Relaxed structures from a DFT study of Ir on Cu's site at the 1/2⟨110⟩ 60° dislocation in Cu (Fm-3m)

They can include metastable forms and reference structures, such as a clean host or a free molecule. Learned potentials proposed many of the starting structures, and made any amorphous part.

The defect in the dipole's cell (Cu629Ir), relaxed in PBEsol with the first 423 atoms held:
630
Lattice="38.3183 0 -0.6299 1.134 24.7042 0.6525 0 0 7.559" pbc="T T T"
Cu 37.302 9.267 -0.253
Cu 34.447 11.239 -0.177
Cu 25.798 4.902 -0.086
Cu 21.376 4.965 -0.121
Cu 16.905 5.121 -0.135
Cu 22.924 6.986 -0.073
Cu 27.272 6.958 -0.053
Cu 31.613 7.018 -0.056
Cu 18.603 7.118 -0.092
Cu 35.933 7.139 -0.117
Cu 33.022 9.123 -0.106
Cu 36.321 1.027 0.007
Cu 33.232 2.956 -0.027
Cu 37.722 3.107 0.033
Cu 30.205 4.933 -0.049
Cu 34.618 5.036 -0.019
Cu 24.434 9.028 -0.037
Cu 28.729 9.04 -0.048
Cu 20.152 9.137 -0.045
Cu 1.882 7.311 0.271
Cu 36.044 23.65 0.636
Cu 2.519 1.179 0.718
Cu 0.779 5.183 0.729
Cu 37.773 19.651 0.664
Cu 39.147 21.733 0.676
Cu 3.948 3.23 0.837
Cu 36.519 17.538 0.844
Cu 7.054 1.239 0.867
Cu 38.01 13.446 0.908
Cu 16.083 1.089 0.986
Cu 11.574 1.232 0.953
Cu 8.514 3.272 1.002
Cu 5.376 5.264 1.049
Cu 36.582 11.314 0.997
Cu 17.604 3.058 1.067
Cu 13.071 3.241 1.051
Cu 19.151 5.034 1.129
Cu 14.624 5.216 1.125
Cu 9.965 5.306 1.124
Cu 38.073 7.225 1.056
Cu 35.164 9.186 1.094
Cu 34.068 0.947 1.237
Cu 23.59 4.921 1.154
Cu 28.002 4.907 1.194
Cu 32.408 4.977 1.225
Cu 20.756 7.04 1.176
Cu 25.098 6.959 1.198
Cu 29.444 6.98 1.209
Cu 33.777 7.071 1.185
Cu 16.478 7.215 1.163
Cu 8.213 7.37 1.197
Cu 12.332 7.409 1.169
Cu 26.582 9.021 1.222
Cu 22.288 9.067 1.22
Cu 30.876 9.075 1.191
Cu 18.027 9.23 1.212
Cu 13.807 9.441 1.219
Cu 9.595 9.493 1.25
Cu 32.311 11.181 1.15
Cu 35.471 3.026 1.258
Cu 36.843 5.107 1.274
Cu 5.38 9.435 1.33
Cu 19.519 11.247 1.256
Cu 6.79 11.538 1.327
Cu 15.279 11.455 1.26
Cu 11.032 11.574 1.276
Cu 16.753 13.47 1.3
Cu 8.23 13.638 1.325
Cu 12.496 13.624 1.302
Cu 9.696 15.72 1.333
Cu 13.987 15.659 1.337
Cu 6.839 17.767 1.347
Cu 3.883 19.775 1.335
Cu 2.234 23.81 1.326
Cu 4.005 7.338 1.35
Cu 2.533 11.462 1.442
Cu 3.964 13.57 1.393
Cu 1.111 15.571 1.445
Cu 5.401 15.675 1.358
Cu 2.503 17.683 1.365
Cu 15.524 17.684 1.382
Cu 11.186 17.778 1.36
Cu 8.288 19.837 1.367
Cu 12.703 19.811 1.406
Cu 5.296 21.849 1.355
Cu 9.753 21.882 1.421
Cu 6.732 23.905 1.412
Cu 1.119 9.351 1.524
Cu 14.21 21.822 1.469
Cu 15.713 23.815 1.548
Cu 11.227 23.913 1.505
Cu 0.26 1.11 1.93
Cu 36.899 21.653 1.904
Cu 38.3 23.733 1.927
Cu 1.669 3.186 1.986
Cu 38.663 17.619 2.031
Cu 4.785 1.219 2.052
Cu 9.318 1.248 2.18
Cu 13.827 1.177 2.232
Cu 6.231 3.251 2.2
Cu 3.078 5.236 2.17
Cu 38.716 11.397 2.162
Cu 37.29 15.494 2.156
Cu 15.343 3.156 2.32
Cu 10.794 3.279 2.294
Cu 37.302 9.267 2.267
Cu 34.447 11.239 2.343
Cu 35.876 13.363 2.262
Cu 25.798 4.902 2.434
Cu 21.376 4.965 2.399
Cu 16.905 5.121 2.384
Cu 7.662 5.286 2.365
Cu 12.299 5.29 2.387
Cu 22.924 6.986 2.447
Cu 18.603 7.118 2.427
Cu 35.933 7.139 2.403
Cu 14.389 7.326 2.424
Cu 10.282 7.41 2.438
Cu 33.022 9.123 2.414
Cu 36.321 1.027 2.526
Cu 33.232 2.956 2.492
Cu 30.205 4.933 2.47
Cu 34.618 5.036 2.501
Cu 27.272 6.958 2.466
Cu 31.613 7.018 2.463
Cu 6.117 7.343 2.503
Cu 24.434 9.028 2.483
Cu 28.729 9.04 2.472
Cu 20.152 9.137 2.475
Cu 15.915 9.339 2.473
Cu 7.49 9.461 2.54
Cu 11.7 9.499 2.49
Cu 17.398 11.351 2.517
Cu 13.156 11.537 2.525
Cu 37.722 3.107 2.552
Cu 4.665 11.505 2.634
Cu 8.911 11.566 2.556
Cu 6.098 13.609 2.611
Cu 10.362 13.648 2.569
Cu 14.627 13.561 2.56
Cu 16.121 15.583 2.602
Cu 7.548 15.706 2.6
Cu 11.843 15.705 2.593
Cu 4.669 17.732 2.61
Cu 13.359 17.744 2.632
Cu 9.011 17.784 2.611
Cu 1.675 19.72 2.579
Cu 6.086 19.815 2.609
Cu 10.493 19.836 2.647
Cu 3.066 21.799 2.589
Cu 7.524 21.876 2.647
Cu 4.482 23.87 2.623
Cu 3.256 9.406 2.669
Cu 1.828 13.517 2.715
Cu 3.254 15.63 2.651
Cu 14.919 19.76 2.68
Cu 16.449 21.751 2.742
Cu 11.98 21.866 2.709
Cu 8.982 23.918 2.724
Cu 1.882 7.311 2.79
Cu 13.468 23.881 2.791
Cu 2.519 1.179 3.238
Cu 0.779 5.183 3.249
Cu 37.773 19.651 3.183
Cu 39.147 21.733 3.195
Cu 36.044 23.65 3.156
Cu 7.054 1.239 3.387
Cu 3.948 3.23 3.357
Cu 38.01 13.446 3.427
Cu 36.519 17.538 3.364
Cu 16.083 1.089 3.505
Cu 11.574 1.232 3.472
Cu 8.514 3.272 3.521
Cu 36.582 11.314 3.517
Cu 17.604 3.058 3.587
Cu 13.071 3.241 3.571
Cu 19.151 5.034 3.649
Cu 14.624 5.216 3.644
Cu 5.376 5.264 3.569
Cu 9.965 5.306 3.644
Cu 38.073 7.225 3.576
Cu 35.164 9.186 3.614
Cu 23.59 4.921 3.674
Cu 28.002 4.907 3.713
Cu 32.408 4.977 3.744
Cu 20.756 7.04 3.696
Cu 25.098 6.959 3.718
Cu 29.444 6.98 3.729
Cu 33.777 7.071 3.705
Cu 16.478 7.215 3.683
Cu 8.213 7.37 3.717
Cu 12.332 7.409 3.689
Cu 26.582 9.021 3.741
Cu 22.288 9.067 3.739
Cu 30.876 9.075 3.711
Cu 18.027 9.23 3.732
Cu 13.807 9.441 3.739
Cu 32.311 11.181 3.669
Cu 34.068 0.947 3.757
Cu 35.471 3.026 3.777
Cu 36.843 5.107 3.793
Cu 5.38 9.435 3.849
Cu 9.595 9.493 3.769
Cu 19.519 11.247 3.776
Cu 6.79 11.538 3.847
Cu 15.279 11.455 3.779
Cu 11.032 11.574 3.796
Cu 16.753 13.47 3.819
Cu 8.23 13.638 3.844
Cu 12.496 13.624 3.822
Cu 2.234 23.81 3.846
Cu 4.005 7.338 3.87
Cu 3.964 13.57 3.913
Cu 5.401 15.675 3.878
Cu 9.696 15.72 3.853
Cu 13.987 15.659 3.857
Cu 2.503 17.683 3.885
Cu 15.524 17.684 3.902
Cu 6.839 17.767 3.866
Cu 11.186 17.778 3.88
Cu 3.883 19.775 3.854
Cu 8.288 19.837 3.887
Cu 12.703 19.811 3.925
Cu 5.296 21.849 3.875
Cu 9.753 21.882 3.941
Cu 6.732 23.905 3.932
Cu 1.119 9.351 4.043
Cu 2.533 11.462 3.961
Cu 1.111 15.571 3.965
Cu 14.21 21.822 3.989
Cu 11.227 23.913 4.024
Cu 15.713 23.815 4.068
Cu 0.26 1.11 4.449
Cu 36.899 21.653 4.424
Cu 38.3 23.733 4.447
Cu 1.669 3.186 4.505
Cu 38.663 17.619 4.55
Cu 4.785 1.219 4.571
Cu 9.318 1.248 4.7
Cu 6.231 3.251 4.719
Cu 3.078 5.236 4.69
Cu 38.716 11.397 4.681
Cu 37.29 15.494 4.676
Cu 13.827 1.177 4.751
Cu 15.343 3.156 4.84
Cu 10.794 3.279 4.814
Cu 37.302 9.267 4.786
Cu 35.876 13.363 4.781
Cu 21.376 4.965 4.919
Cu 16.905 5.121 4.904
Cu 7.662 5.286 4.885
Cu 12.299 5.29 4.907
Cu 18.603 7.118 4.947
Cu 35.933 7.139 4.922
Cu 14.389 7.326 4.943
Cu 33.022 9.123 4.934
Cu 34.447 11.239 4.862
Cu 36.321 1.027 5.046
Cu 33.232 2.956 5.012
Cu 25.798 4.902 4.953
Cu 30.205 4.933 4.99
Cu 34.618 5.036 5.02
Cu 22.924 6.986 4.966
Cu 27.272 6.958 4.986
Cu 31.613 7.018 4.983
Cu 6.117 7.343 5.022
Cu 10.282 7.41 4.958
Cu 24.434 9.028 5.003
Cu 28.729 9.04 4.992
Cu 20.152 9.137 4.994
Cu 15.915 9.339 4.992
Cu 11.7 9.499 5.01
Cu 17.398 11.351 5.037
Cu 13.156 11.537 5.045
Cu 37.722 3.107 5.072
Cu 7.49 9.461 5.06
Cu 8.911 11.566 5.076
Cu 6.098 13.609 5.131
Cu 10.362 13.648 5.089
Cu 14.627 13.561 5.08
Cu 16.121 15.583 5.122
Cu 7.548 15.706 5.12
Cu 11.843 15.705 5.113
Cu 4.669 17.732 5.129
Cu 9.011 17.784 5.13
Cu 1.675 19.72 5.099
Cu 6.086 19.815 5.129
Cu 3.066 21.799 5.109
Cu 4.482 23.87 5.142
Cu 3.256 9.406 5.188
Cu 4.665 11.505 5.153
Cu 1.828 13.517 5.234
Cu 3.254 15.63 5.17
Cu 13.359 17.744 5.151
Cu 10.493 19.836 5.167
Cu 14.919 19.76 5.199
Cu 7.524 21.876 5.167
Cu 11.98 21.866 5.229
Cu 8.982 23.918 5.244
Cu 1.882 7.311 5.31
Cu 16.449 21.751 5.262
Cu 13.468 23.881 5.311
Cu 37.773 19.651 5.703
Cu 39.147 21.733 5.715
Cu 36.044 23.65 5.675
Cu 2.519 1.179 5.758
Cu 0.779 5.183 5.768
Cu 7.054 1.239 5.907
Cu 3.948 3.23 5.877
Cu 38.01 13.446 5.947
Cu 36.519 17.538 5.883
Cu 16.083 1.089 6.025
Cu 11.574 1.232 5.992
Cu 8.514 3.272 6.041
Cu 36.582 11.314 6.036
Cu 17.604 3.058 6.107
Cu 13.071 3.241 6.09
Cu 5.376 5.264 6.088
Cu 38.073 7.225 6.096
Cu 35.164 9.186 6.133
Cu 23.59 4.921 6.194
Cu 28.002 4.907 6.233
Cu 19.151 5.034 6.168
Cu 14.624 5.216 6.164
Cu 9.965 5.306 6.164
Cu 20.756 7.04 6.215
Cu 25.098 6.959 6.237
Cu 29.444 6.98 6.249
Cu 33.777 7.071 6.224
Cu 16.478 7.215 6.202
Cu 8.213 7.37 6.236
Cu 12.332 7.409 6.209
Cu 30.876 9.075 6.231
Cu 32.311 11.181 6.189
Cu 34.068 0.947 6.277
Cu 35.471 3.026 6.297
Cu 32.408 4.977 6.264
Cu 36.843 5.107 6.313
Cu 26.582 9.021 6.261
Cu 22.288 9.067 6.259
Cu 18.027 9.23 6.251
Cu 13.807 9.441 6.258
Cu 9.595 9.493 6.289
Cu 19.519 11.247 6.296
Cu 15.279 11.455 6.299
Cu 11.032 11.574 6.316
Cu 16.753 13.47 6.339
Cu 12.496 13.624 6.342
Cu 4.005 7.338 6.389
Cu 5.38 9.435 6.369
Cu 6.79 11.538 6.367
Cu 3.964 13.57 6.433
Cu 8.23 13.638 6.364
Cu 5.401 15.675 6.397
Cu 9.696 15.72 6.373
Cu 13.987 15.659 6.377
Cu 2.503 17.683 6.404
Cu 15.524 17.684 6.422
Cu 6.839 17.767 6.386
Cu 11.186 17.778 6.4
Cu 3.883 19.775 6.374
Cu 8.288 19.837 6.406
Cu 12.703 19.811 6.445
Cu 5.296 21.849 6.395
Cu 2.234 23.81 6.365
Cu 2.533 11.462 6.481
Cu 1.111 15.571 6.484
Cu 14.21 21.822 6.509
Cu 9.753 21.882 6.461
Cu 6.732 23.905 6.452
Cu 11.227 23.913 6.544
Cu 1.119 9.351 6.563
Cu 15.713 23.815 6.588
Cu 36.899 21.653 6.944
Cu 0.26 1.11 6.969
Cu 1.669 3.186 7.025
Cu 38.3 23.733 6.966
Cu 4.785 1.219 7.091
Cu 38.663 17.619 7.07
Cu 9.318 1.248 7.22
Cu 6.231 3.251 7.239
Cu 3.078 5.236 7.209
Cu 38.716 11.397 7.201
Cu 37.29 15.494 7.196
Cu 13.827 1.177 7.271
Cu 10.794 3.279 7.334
Cu 35.876 13.363 7.301
Cu 15.343 3.156 7.359
Cu 7.662 5.286 7.405
Cu 12.299 5.29 7.426
Cu 6.117 7.343 7.542
Cu 14.389 7.326 7.463
Cu 10.282 7.41 7.478
Cu 15.915 9.339 7.512
Cu 11.7 9.499 7.53
Cu 7.49 9.461 7.58
Cu 17.398 11.351 7.556
Cu 13.156 11.537 7.565
Cu 8.911 11.566 7.595
Cu 10.362 13.648 7.61
Cu 14.627 13.561 7.599
Cu 16.121 15.583 7.641
Cu 7.548 15.706 7.64
Cu 11.843 15.705 7.633
Cu 4.669 17.732 7.649
Cu 1.675 19.72 7.619
Cu 6.086 19.815 7.648
Cu 3.066 21.799 7.628
Cu 3.256 9.406 7.708
Cu 4.665 11.505 7.673
Cu 6.098 13.609 7.651
Cu 3.254 15.63 7.69
Cu 13.359 17.744 7.671
Cu 9.011 17.784 7.651
Cu 10.493 19.836 7.686
Cu 14.919 19.76 7.72
Cu 7.524 21.876 7.688
Cu 11.98 21.866 7.75
Cu 4.482 23.87 7.662
Cu 1.828 13.517 7.754
Cu 16.449 21.751 7.781
Cu 8.982 23.918 7.763
Cu 13.468 23.881 7.83
Cu 18.337 0.994 -0.263
Cu 27.32 0.826 -0.154
Cu 22.83 0.854 -0.231
Cu 19.85 2.972 -0.185
Cu 31.82 0.884 -0.056
Cu 24.317 2.87 -0.146
Cu 28.773 2.869 -0.081
Cu 30.177 11.138 -0.063
Cu 31.609 13.244 -0.091
Cu 25.912 11.086 -0.015
Cu 21.644 11.161 -0.005
Cu 23.113 13.187 0.029
Cu 27.364 13.167 -0.005
Cu 28.782 15.281 0.008
Cu 30.155 17.4 0.035
Cu 24.568 15.223 0.065
Cu 25.989 17.272 0.132
Cu 21.879 17.395 0.13
Cu 23.994 19.452 0.176
Cu 28.651 19.463 0.2
Cu 25.503 21.475 0.27
Cu 22.47 23.554 0.325
Cu 33.242 19.516 0.439
Cu 30.081 21.498 0.382
Cu 26.986 23.5 0.389
Cu 31.523 23.531 0.528
Cu 34.637 21.572 0.591
Cu 20.586 0.911 1.007
Cu 35.156 15.408 1.004
Cu 25.073 0.824 1.061
Cu 22.085 2.91 1.088
Cu 26.544 2.857 1.144
Cu 33.742 13.292 1.095
Cu 29.566 0.839 1.159
Cu 31 2.9 1.208
Cu 28.046 11.102 1.226
Cu 29.484 13.207 1.221
Cu 30.893 15.311 1.212
Cu 32.266 17.406 1.169
Cu 23.776 11.104 1.253
Cu 25.239 13.152 1.278
Cu 20.992 13.266 1.295
Cu 26.679 15.224 1.306
Cu 22.462 15.284 1.335
Cu 18.245 15.487 1.345
Cu 23.932 17.322 1.386
Cu 28.061 17.373 1.357
Cu 19.795 17.501 1.394
Cu 21.679 19.508 1.428
Cu 17.146 19.686 1.429
Cu 26.323 19.422 1.457
Cu 30.927 19.483 1.53
Cu 23.221 21.496 1.508
Cu 18.696 21.66 1.49
Cu 27.786 21.467 1.571
Cu 24.724 23.505 1.606
Cu 20.215 23.633 1.572
Cu 29.245 23.501 1.708
Cu 32.359 21.517 1.753
Cu 35.529 19.576 1.857
Cu 33.785 23.576 1.853
Cu 34.391 17.448 2.242
Cu 22.827 0.858 2.285
Cu 18.337 0.994 2.256
Cu 19.851 2.971 2.335
Cu 27.317 0.82 2.365
Cu 24.317 2.87 2.372
Cu 28.772 2.868 2.438
Cu 31.61 13.243 2.429
Cu 33.02 15.345 2.382
Cu 31.817 0.882 2.464
Cu 25.912 11.084 2.504
Cu 30.177 11.138 2.457
Cu 21.645 11.163 2.515
Cu 23.115 13.192 2.548
Cu 27.364 13.163 2.516
Cu 28.781 15.283 2.527
Cu 18.874 13.366 2.559
Cu 24.57 15.232 2.582
Cu 20.357 15.38 2.603
Cu 25.985 17.306 2.633
Cu 30.156 17.4 2.556
Cu 21.879 17.398 2.652
Cu 17.673 17.6 2.65
Cu 23.985 19.444 2.687
Cu 28.64 19.455 2.721
Cu 19.397 19.598 2.692
Cu 25.496 21.457 2.783
Cu 20.952 21.567 2.757
Cu 22.467 23.556 2.844
Cu 17.962 23.727 2.821
Cu 30.068 21.489 2.901
Cu 26.979 23.486 2.908
Cu 33.236 19.515 2.955
Cu 31.517 23.525 3.046
Cu 34.638 21.572 3.111
Cu 20.586 0.91 3.529
Cu 35.156 15.408 3.524
Cu 25.072 0.826 3.577
Cu 22.086 2.909 3.609
Cu 33.742 13.292 3.615
Cu 29.566 0.838 3.678
Cu 26.544 2.857 3.663
Cu 31 2.9 3.727
Cu 28.046 11.102 3.747
Cu 29.484 13.208 3.74
Cu 30.894 15.31 3.732
Cu 32.269 17.403 3.688
Cu 23.776 11.105 3.772
Cu 25.24 13.155 3.795
Cu 20.992 13.265 3.815
Cu 26.678 15.231 3.82
Cu 22.463 15.284 3.855
Cu 18.244 15.486 3.864
Cu 23.934 17.324 3.905
Cu 28.062 17.368 3.866
Cu 19.795 17.501 3.913
Cu 26.323 19.417 3.923
Cu 17.147 19.686 3.948
Cu 21.68 19.509 3.954
Cu 23.218 21.499 4.023
Cu 18.696 21.66 4.011
Cu 30.933 19.48 4.053
Cu 27.78 21.46 4.086
Cu 24.719 23.515 4.12
Cu 20.215 23.632 4.093
Cu 29.243 23.498 4.229
Cu 32.361 21.516 4.27
Cu 35.528 19.576 4.375
Cu 33.785 23.576 4.372
Cu 22.829 0.856 4.807
Cu 18.337 0.994 4.776
Cu 34.391 17.447 4.762
Cu 27.319 0.825 4.884
Cu 24.317 2.87 4.891
Cu 19.85 2.972 4.854
Cu 31.609 13.244 4.949
Cu 33.02 15.344 4.903
Cu 31.819 0.883 4.983
Cu 28.773 2.869 4.957
Cu 25.912 11.087 5.023
Cu 30.178 11.138 4.976
Cu 21.644 11.161 5.035
Cu 27.363 13.167 5.034
Cu 28.782 15.28 5.048
Cu 23.114 13.189 5.068
Cu 18.873 13.365 5.078
Cu 24.569 15.226 5.1
Cu 20.356 15.379 5.122
Cu 25.991 17.284 5.138
Cu 30.158 17.396 5.075
Cu 21.88 17.395 5.172
Cu 17.675 17.601 5.169
Cu 23.996 19.455 5.202
Cu 28.661 19.457 5.238
Cu 19.393 19.598 5.213
Cu 25.49 21.494 5.289
Cu 20.956 21.566 5.278
Cu 17.962 23.727 5.341
Cu 30.083 21.495 5.419
Cu 26.982 23.501 5.424
Cu 22.47 23.554 5.364
Cu 33.243 19.515 5.477
Cu 34.638 21.572 5.63
Cu 31.523 23.529 5.566
Cu 20.585 0.911 6.047
Cu 35.156 15.408 6.044
Cu 25.073 0.829 6.099
Cu 22.087 2.907 6.129
Cu 33.742 13.292 6.134
Cu 29.573 0.846 6.198
Cu 26.545 2.859 6.183
Cu 31.003 2.904 6.247
Cu 32.269 17.403 6.208
Cu 23.777 11.105 6.291
Cu 28.045 11.102 6.266
Cu 25.24 13.154 6.315
Cu 29.484 13.205 6.261
Cu 20.993 13.268 6.335
Cu 26.678 15.228 6.341
Cu 30.893 15.312 6.252
Cu 22.467 15.289 6.375
Cu 18.244 15.486 6.384
Cu 23.943 17.338 6.425
Cu 28.056 17.365 6.391
Cu 19.795 17.501 6.433
Ir 26.337 19.426 6.468
Cu 21.681 19.508 6.47
Cu 17.144 19.686 6.468
Cu 23.219 21.499 6.546
Cu 18.695 21.661 6.53
Cu 30.944 19.483 6.574
Cu 27.813 21.501 6.608
Cu 24.722 23.513 6.647
Cu 20.215 23.633 6.612
Cu 29.257 23.512 6.748
Cu 32.365 21.519 6.791
Cu 35.529 19.576 6.896
Cu 33.786 23.577 6.892
Cu 34.391 17.448 7.282
Cu 33.02 15.345 7.423
Cu 18.873 13.365 7.598
Cu 20.356 15.379 7.641
Cu 17.674 17.601 7.69
Cu 19.392 19.597 7.73
Cu 20.956 21.566 7.796
Cu 17.962 23.727 7.861
